Relaxed structures from a DFT study of these cases:
- an inhibitor layer of octylphosphonic acid (bound by OctPO3H2 → PC8H18O3* + ½ H2) on bare Cu(111)
- a full inhibitor layer of octylphosphonic acid (bound by OctPO3H2 → PC8H18O3* + ½ H2) on bare Cu(111)

They can include metastable forms and reference structures, such as a clean host or a free molecule. Learned potentials proposed many of the starting structures, and made any amorphous part.

A slab (Cu108), relaxed in r2SCAN+rVV10 with the first 54 atoms held:
108
Lattice="13.0813 0 0 -6.5407 11.3288 0 0 0 32.5" pbc="T T F"
Cu 2.907 0 6
Cu 7.267 0 6
Cu 11.628 0 6
Cu 0.727 1.259 6
Cu 5.087 1.259 6
Cu 9.448 1.259 6
Cu -1.454 2.518 6
Cu 2.907 2.518 6
Cu 7.267 2.518 6
Cu 0.727 3.776 6
Cu 5.087 3.776 6
Cu 9.448 3.776 6
Cu -1.454 5.035 6
Cu 2.907 5.035 6
Cu 7.267 5.035 6
Cu -3.634 6.294 6
Cu 0.727 6.294 6
Cu 5.087 6.294 6
Cu -1.454 7.553 6
Cu 2.907 7.553 6
Cu 7.267 7.553 6
Cu -3.634 8.811 6
Cu 0.727 8.811 6
Cu 5.087 8.811 6
Cu -5.814 10.07 6
Cu -1.453 10.07 6
Cu 2.907 10.07 6
Cu 1.454 0 8.056
Cu 5.814 0 8.056
Cu 10.174 0 8.056
Cu -0.727 1.259 8.056
Cu 3.634 1.259 8.056
Cu 7.994 1.259 8.056
Cu 1.454 2.518 8.056
Cu 5.814 2.518 8.056
Cu 10.174 2.518 8.056
Cu -0.727 3.776 8.056
Cu 3.634 3.776 8.056
Cu 7.994 3.776 8.056
Cu -2.907 5.035 8.056
Cu 1.454 5.035 8.056
Cu 5.814 5.035 8.056
Cu -0.727 6.294 8.056
Cu 3.634 6.294 8.056
Cu 7.994 6.294 8.056
Cu -2.907 7.553 8.056
Cu 1.454 7.553 8.056
Cu 5.814 7.553 8.056
Cu -5.087 8.811 8.056
Cu -0.727 8.811 8.056
Cu 3.634 8.811 8.056
Cu -2.907 10.07 8.056
Cu 1.454 10.07 8.056
Cu 5.814 10.07 8.056
Cu 2.173 1.246 10.1
Cu 6.533 1.246 10.099
Cu 10.894 1.246 10.1
Cu -0.008 2.504 10.099
Cu 4.353 2.505 10.099
Cu 8.713 2.504 10.099
Cu 2.173 3.763 10.099
Cu 6.533 3.763 10.1
Cu 10.894 3.763 10.099
Cu -0.008 5.022 10.099
Cu 4.353 5.022 10.1
Cu 8.713 5.022 10.1
Cu -2.188 6.28 10.1
Cu 2.172 6.281 10.1
Cu 6.533 6.281 10.1
Cu -0.008 7.539 10.099
Cu 4.353 7.539 10.1
Cu 8.713 7.539 10.1
Cu -2.188 8.798 10.1
Cu 2.173 8.798 10.1
Cu 6.533 8.798 10.099
Cu -4.368 10.057 10.1
Cu -0.008 10.057 10.1
Cu 4.353 10.057 10.099
Cu -2.188 11.316 10.1
Cu 2.173 11.316 10.099
Cu 6.533 11.316 10.099
Cu 0.715 1.239 12.138
Cu 5.076 1.238 12.138
Cu 9.436 1.239 12.138
Cu 2.895 2.497 12.138
Cu 7.256 2.497 12.138
Cu 11.616 2.497 12.138
Cu 0.715 3.756 12.138
Cu 5.075 3.756 12.138
Cu 9.436 3.756 12.138
Cu -1.465 5.015 12.138
Cu 2.895 5.015 12.138
Cu 7.256 5.015 12.138
Cu 0.715 6.274 12.138
Cu 5.076 6.274 12.138
Cu 9.436 6.274 12.138
Cu -1.465 7.532 12.138
Cu 2.895 7.532 12.138
Cu 7.256 7.532 12.138
Cu -3.645 8.791 12.138
Cu 0.715 8.791 12.138
Cu 5.076 8.791 12.138
Cu 2.896 10.05 12.138
Cu 7.256 10.05 12.138
Cu -1.465 10.05 12.138
Cu -3.645 11.309 12.138
Cu 0.715 11.308 12.138
Cu 5.076 11.309 12.138

A slab (C56Cu108H126O21P7), relaxed in r2SCAN+rVV10 with the first 54 atoms held:
318
Lattice="13.0813 0 0 -6.5407 11.3288 0 0 0 32.5" pbc="T T F"
Cu 2.907 0 6
Cu 7.267 0 6
Cu 11.628 0 6
Cu 0.727 1.259 6
Cu 5.087 1.259 6
Cu 9.448 1.259 6
Cu -1.454 2.518 6
Cu 2.907 2.518 6
Cu 7.267 2.518 6
Cu 0.727 3.776 6
Cu 5.087 3.776 6
Cu 9.448 3.776 6
Cu -1.454 5.035 6
Cu 2.907 5.035 6
Cu 7.267 5.035 6
Cu -3.634 6.294 6
Cu 0.727 6.294 6
Cu 5.087 6.294 6
Cu -1.454 7.553 6
Cu 2.907 7.553 6
Cu 7.267 7.553 6
Cu -3.634 8.811 6
Cu 0.727 8.811 6
Cu 5.087 8.811 6
Cu -5.814 10.07 6
Cu -1.453 10.07 6
Cu 2.907 10.07 6
Cu 1.454 0 8.056
Cu 5.814 0 8.056
Cu 10.174 0 8.056
Cu -0.727 1.259 8.056
Cu 3.634 1.259 8.056
Cu 7.994 1.259 8.056
Cu 1.454 2.518 8.056
Cu 5.814 2.518 8.056
Cu 10.174 2.518 8.056
Cu -0.727 3.776 8.056
Cu 3.634 3.776 8.056
Cu 7.994 3.776 8.056
Cu -2.907 5.035 8.056
Cu 1.454 5.035 8.056
Cu 5.814 5.035 8.056
Cu -0.727 6.294 8.056
Cu 3.634 6.294 8.056
Cu 7.994 6.294 8.056
Cu -2.907 7.553 8.056
Cu 1.454 7.553 8.056
Cu 5.814 7.553 8.056
Cu -5.087 8.811 8.056
Cu -0.727 8.811 8.056
Cu 3.634 8.811 8.056
Cu -2.907 10.07 8.056
Cu 1.454 10.07 8.056
Cu 5.814 10.07 8.056
Cu 10.9 1.248 10.114
Cu 2.176 1.259 10.09
Cu 6.509 1.25 10.124
Cu -0.02 2.516 10.138
Cu 4.349 2.499 10.085
Cu 8.685 2.505 10.099
Cu 10.879 3.746 10.093
Cu 6.547 3.767 10.096
Cu 0.006 4.996 10.083
Cu 4.337 5.035 10.109
Cu 8.714 5.031 10.062
Cu -2.169 6.293 10.086
Cu 2.182 6.269 10.092
Cu 6.543 6.286 10.146
Cu 4.356 7.52 10.087
Cu -0.01 7.559 10.109
Cu 8.702 7.553 10.113
Cu -2.188 8.776 10.115
Cu 2.173 8.8 10.118
Cu 6.531 8.786 10.132
Cu -4.385 10.048 10.121
Cu 0.005 10.034 10.097
Cu 4.353 10.063 10.09
Cu -2.205 11.314 10.102
Cu 2.175 11.293 10.1
Cu 6.537 11.318 10.092
Cu 2.17 3.764 10.177
Cu 5.092 3.78 12.031
Cu -1.451 5.019 12.048
Cu -3.601 6.288 12.046
Cu 0.716 6.26 12.036
Cu 11.618 0.049 12.113
Cu 9.385 1.236 12.081
Cu 0.745 1.275 12.092
Cu 9.45 3.756 12.074
Cu 7.301 5.029 12.123
Cu 2.873 7.509 12.084
Cu 5.049 8.742 12.06
Cu -3.594 8.824 12.145
Cu -1.435 10.064 12.069
Cu -3.706 11.296 12.112
Cu 0.71 11.304 12.109
Cu 5.054 1.195 12.173
Cu 2.927 2.532 12.152
Cu 7.19 2.453 12.189
Cu 11.572 2.507 12.187
Cu 0.701 3.765 12.247
Cu 2.888 5.039 12.233
Cu 5.118 6.264 12.164
Cu -1.434 7.505 12.218
Cu 7.311 7.556 12.236
Cu 0.727 8.81 12.208
Cu 2.89 10.102 12.173
Cu 7.206 10.06 12.155
O 4.041 1.911 13.847
O 8.679 4.491 13.778
O 3.861 9.18 13.785
O 5.855 10.728 13.888
O 5.249 6.212 14.121
O -3.359 8.988 14.136
O 1.974 0.512 14.238
O 11.351 2.633 14.206
O 6.746 2.908 14.195
O 0.569 3.694 14.229
O 2.862 5.344 14.237
O -1.093 7.084 14.239
O 0.985 8.536 14.153
O 7.575 7.629 14.281
P 4.878 9.876 14.709
P 3.299 0.99 14.831
H 9.986 2.456 14.753
P 8.038 3.494 14.756
H -2.71 10.227 14.77
H 5.36 3.634 14.879
H -2.409 6.814 14.885
P -0.492 2.989 15.044
P 4.199 5.52 14.966
H 1.567 5.96 15.011
P 0.119 7.639 15.012
P -4.201 8.014 14.966
H 6.301 8.245 14.998
H 0.66 1.14 15.099
O 9.022 2.314 15.069
O -2.338 11.075 15.178
O -3.351 6.736 15.28
H 9.853 0.143 15.465
O 4.75 4.138 15.479
O 5.656 8.803 15.538
O 0.934 6.444 15.623
O 0.082 1.679 15.709
H -1.602 4.796 16.05
H 7.08 5.189 16.048
C 4.079 10.869 15.96
H -1.046 9.359 16.127
H 2.48 2.735 16.152
H 3.327 7.287 16.233
H 11.39 0.233 16.314
C 7.735 4.346 16.293
H -5.156 9.686 16.278
C 3.077 1.849 16.386
C -1.003 3.974 16.457
C 3.891 6.389 16.5
C -0.401 8.547 16.475
C -4.556 8.804 16.525
H 8.691 4.776 16.605
H 4.059 2.22 16.686
H 2.636 9.488 16.778
H -0.098 4.434 16.867
H 4.853 6.732 16.889
H 0.508 9.031 16.851
H -3.606 9.169 16.927
H 6.26 2.931 16.982
H 1.599 0.44 17.127
H 10.421 2.74 17.121
H 2.289 5.053 17.088
H 6.942 7.446 17.087
C 3.489 10.08 17.128
H -1.975 7.26 17.221
C 7.124 3.469 17.381
C 2.437 1.028 17.508
C -1.772 3.222 17.546
C 3.138 5.567 17.547
H 4.228 9.367 17.506
C -1.072 7.751 17.596
C 7.799 7.94 17.551
H 7.847 2.707 17.692
H 3.168 0.314 17.903
H 8.858 0.391 17.896
H -1.145 2.416 17.942
H 3.795 4.784 17.942
H -0.404 6.951 17.933
H 8.462 7.142 17.906
H 1.251 2.677 18.185
H 6.052 5.124 18.211
H -2.82 4.955 18.294
H 1.989 7.231 18.252
H 6.696 9.605 18.307
C 3.058 10.999 18.265
H -2.043 9.491 18.424
H 10.464 0.264 18.59
C 1.924 1.93 18.624
C 6.685 4.304 18.573
C -2.193 4.143 18.688
C 2.632 6.45 18.677
C 7.318 8.796 18.711
C -1.438 8.646 18.779
H 7.56 4.782 19.031
H 2.759 2.495 19.059
H -1.304 4.633 19.107
H 3.478 6.977 19.14
H 1.606 9.676 19.139
H 5.044 3.048 19.155
H -0.526 9.094 19.194
H -4.902 9.286 19.183
H 0.345 0.627 19.281
H 1.006 5.183 19.291
H 5.635 7.594 19.291
H 9.249 2.93 19.38
H -3.099 7.462 19.463
C 2.491 10.242 19.457
C 5.919 3.517 19.624
C 1.183 1.182 19.724
C 1.865 5.693 19.749
C 10.141 3.414 19.797
C 6.524 8.036 19.759
H 3.217 9.491 19.796
C -2.191 7.914 19.882
H 6.539 2.692 19.997
H 7.114 7.191 20.138
H 1.842 0.426 20.17
H 10.768 2.598 20.182
H 2.496 4.896 20.165
H -1.584 7.075 20.248
H 7.987 0.611 20.268
H 0.033 2.885 20.359
H 4.863 5.221 20.396
H 0.749 7.391 20.455
H 5.522 9.775 20.527
H 9.13 5.154 20.577
C 2.118 11.147 20.623
H -3.151 9.668 20.688
C 0.656 2.104 20.815
C 5.468 4.391 20.785
C 1.382 6.597 20.873
C 6.104 8.929 20.916
H 9.56 0.331 20.988
C 9.729 4.315 20.955
C -2.574 8.809 21.054
H 6.347 4.857 21.249
H 1.496 2.632 21.284
H 2.245 7.113 21.317
H 12.077 0.874 21.425
H 3.794 3.18 21.383
H -2.457 4.772 21.398
H 7 9.372 21.371
H 0.556 9.893 21.404
H -0.243 5.348 21.528
H 4.388 7.791 21.534
H -1.666 9.231 21.503
H 8.039 3.149 21.597
H -4.297 7.681 21.679
C 4.675 3.644 21.846
C 1.453 10.406 21.775
C -0.148 1.383 21.889
C 8.949 3.577 22.034
C 0.622 5.863 21.967
C 5.298 8.211 21.985
C -3.377 8.08 22.124
H 2.12 9.613 22.137
H 5.278 2.814 22.238
H 0.464 0.588 22.335
H 9.538 2.721 22.386
H 1.256 5.071 22.386
H 5.867 7.349 22.357
H -1.257 3.105 22.53
H -2.812 7.205 22.47
H 6.94 0.773 22.565
H 3.63 5.365 22.592
H -0.491 7.562 22.664
H 4.343 9.966 22.77
H 7.985 5.306 22.877
C 1.069 11.316 22.934
C -0.65 2.315 22.985
C 4.23 4.54 22.994
H -4.303 9.824 22.976
C 0.152 6.782 23.086
C 8.574 4.448 23.225
C 4.915 9.111 23.151
H 8.504 0.505 23.298
C -3.734 8.951 23.321
H 0.204 2.825 23.444
H 5.113 5.006 23.448
H 1.016 7.306 23.509
H 10.767 1.079 23.621
H 2.557 3.315 23.623
H 5.826 9.534 23.593
H 9.486 4.873 23.661
H -0.501 10.059 23.742
H -1.445 5.496 23.786
H 3.2 7.956 23.796
H -2.814 9.348 23.766
H 6.882 3.263 23.887
H 7.621 7.802 23.958
C 11.626 1.597 24.058
C 3.44 3.793 24.058
C 0.405 10.567 24.081
C -0.588 6.041 24.191
C 4.113 8.384 24.22
C 7.804 3.687 24.294
C -4.532 8.198 24.378
H 4.045 3.005 24.514
H 1.074 9.805 24.488
H 12.233 0.844 24.567
H 4.69 7.559 24.646
H 8.399 2.857 24.686
H 0.063 5.307 24.674
H 11.249 2.292 24.812
H -3.961 7.35 24.764
H 3.101 4.459 24.854
H 0.127 11.24 24.895
H -0.956 6.723 24.96
H 3.824 9.05 25.035
H 7.533 4.331 25.134
H -4.793 8.839 25.222
